Relaxed surfaces of SiGeSe4 (P21)

Miller indices refer to the conventional cell with roughly a = 6.4 Å, b = 8.4 Å, c = 6.2 Å, beta = 102.0°. A slab's termination, or an adsorbate's site, needn't be the most stable one. Unless it was free, the lattice is the bulk crystal's, which may come from another functional.

A (100) slab (4 Ge, 16 Se and 4 Si atoms), relaxed in r2SCAN+D4:
24
Lattice="6.2309 0 0 0 8.4043 0 0 0 23.4921" pbc="T T F"
Se 0.59 1.175 6.909
Se 3.805 3.096 6.929
Se 0.535 5.068 7.04
Se 3.647 7.44 7.128
Ge 2.784 1.148 7.788
Si 5.921 3.071 7.774
Ge 0.834 5.356 9.374
Si 3.93 7.265 9.386
Se 6.205 3.243 10.037
Se 3.084 0.859 10.125
Se 3.037 5.36 10.236
Se 6.052 7.312 10.223
Se 5.438 1.157 13.257
Se 2.423 3.109 13.269
Se 5.391 5.061 13.367
Se 2.27 7.445 13.455
Ge 1.41 1.154 14.119
Si 4.544 3.063 14.106
Ge 5.69 5.35 15.704
Si 2.554 7.273 15.718
Se 4.827 3.238 16.364
Se 1.708 0.866 16.452
Se 1.654 5.377 16.583
Se 4.67 7.298 16.563
